Relaxed surfaces of Sr4TeSeSi (I212121)

Miller indices refer to the conventional cell with roughly a = 9.6 Å, b = 9.6 Å, c = 9.8 Å. A slab's termination, or an adsorbate's site, needn't be the most stable one. Unless it was free, the lattice is the bulk crystal's, which may come from another functional.

A (001) slab (4 Se, 4 Si, 16 Sr and 4 Te atoms), relaxed in r2SCAN+rVV10:
28
Lattice="9.5548 0 0 0 9.6231 0 0 0 25.1665" pbc="T T F"
Se 7.466 1.142 7.911
Sr 0.654 0.199 8.392
Sr 8.578 3.991 8.514
Si 0.007 6.915 9.15
Sr 6.766 7.95 9.168
Sr 2.84 6.503 9.713
Te 5.631 4.832 9.908
Te 3.721 9.553 9.959
Sr 6.583 1.694 10.741
Sr 3.051 2.904 11.119
Si 0.035 2.387 11.364
Sr 9.032 5.418 11.854
Sr 0.559 8.941 11.918
Se 7.147 8.281 12.402
Se 2.369 6.154 12.764
Sr 5.337 5.493 13.249
Sr 4.255 9.017 13.313
Si 4.812 2.425 13.802
Sr 7.829 1.908 14.048
Sr 1.806 3.117 14.426
Te 8.498 4.881 15.207
Te 0.853 9.603 15.258
Sr 7.617 7.932 15.453
Sr 1.989 6.485 15.998
Si 4.784 7.52 16.017
Sr 3.801 0.821 16.652
Sr 5.431 4.613 16.775
Se 2.688 3.67 17.255

A (001) slab with H added as an adsorbate (1 H, 4 Se, 4 Si, 16 Sr and 4 Te atoms, net moment 1 μB), relaxed in r2SCAN+rVV10 with the first 15 atoms held:
29
Lattice="9.5548 0 0 0 9.6231 0 0 0 25.1665" pbc="T T F"
Se 7.466 1.142 6.661
Sr 0.654 0.199 7.142
Sr 8.578 3.991 7.264
Si 0.007 6.915 7.9
Sr 6.766 7.95 7.918
Sr 2.84 6.503 8.463
Te 5.631 4.832 8.658
Te 3.721 9.553 8.709
Sr 6.583 1.694 9.491
Sr 3.051 2.904 9.869
Si 0.035 2.387 10.114
Sr 9.032 5.418 10.604
Sr 0.559 8.941 10.668
Se 7.147 8.281 11.152
Se 2.369 6.154 11.514
Sr 5.353 5.424 11.943
Sr 4.246 8.999 12.011
Si 4.769 2.392 12.512
Sr 7.766 1.884 12.91
Sr 1.759 3.007 13.137
Te 8.44 4.93 13.916
Te 0.947 9.483 13.959
Sr 7.554 8.018 14.232
Si 4.702 7.312 14.657
Sr 1.865 6.324 14.766
Sr 3.887 0.809 15.415
Sr 5.41 4.329 15.395
H 5.785 7.07 15.752
Se 2.619 3.581 15.971
